Relaxed structures from a DFT study of W17O47 (P2/m)

They can include metastable forms and reference structures, such as a clean host or a free molecule. Learned potentials proposed many of the starting structures, and made any amorphous part.

A crystal (47 O and 17 W atoms), relaxed in rev-vdW-DF2:
64
Lattice="12.3754 0 -0.0459 0 3.8038 0 -4.0868 0 18.5249" pbc="T T T"
W 3.358 0 0.613
O 3.359 1.902 0.588
O 7.54 0 0.678
O 10.191 0 0.879
O 4.89 0 1.842
O 2.281 0 2.141
W 6.663 0 2.265
O 6.691 1.902 2.352
W 10.447 0 2.726
O 10.393 1.902 2.763
O -0.13 0 3.053
O 8.503 0 3.214
W 1.602 0 3.903
O 1.587 1.902 3.975
O 6.401 0 4.28
O 3.374 0 4.689
O 10.241 0 4.821
W 8.251 0 5.218
O 8.249 1.902 5.207
O 5.029 1.902 5.635
O 0.507 0 5.663
W 4.943 0 5.67
W -1.057 0 6.59
O 6.848 0 6.636
O -1.151 1.902 6.618
O 9.247 0 7.009
O 4.172 0 7.327
O -0.562 0 8.424
O 7.863 1.902 8.419
W 7.792 0 8.471
W 4.144 0 9.24
O 6.12 0 9.201
O 4.144 1.902 9.24
O 2.169 0 9.278
W 0.496 0 10.008
O 8.851 0 10.055
O 0.425 1.902 10.06
O 4.117 0 11.152
O -0.958 0 11.47
O 1.44 0 11.843
W 9.345 0 11.889
O 9.44 1.902 11.861
W 3.346 0 12.809
O 7.782 0 12.816
O 3.259 1.902 12.844
W 0.037 0 13.261
O 0.04 1.902 13.272
O -1.952 0 13.658
O 4.914 0 13.79
O 1.888 0 14.199
O 6.702 1.902 14.504
W 6.687 0 14.576
O -0.214 0 15.265
O 8.418 0 15.426
O -2.105 1.902 15.716
W -2.158 0 15.753
O 1.597 1.902 16.127
W 1.626 0 16.214
O 6.008 0 16.338
O 3.399 0 16.637
O -1.902 0 17.6
O 0.748 0 17.801
W 4.931 0 17.866
O 4.93 1.902 17.891
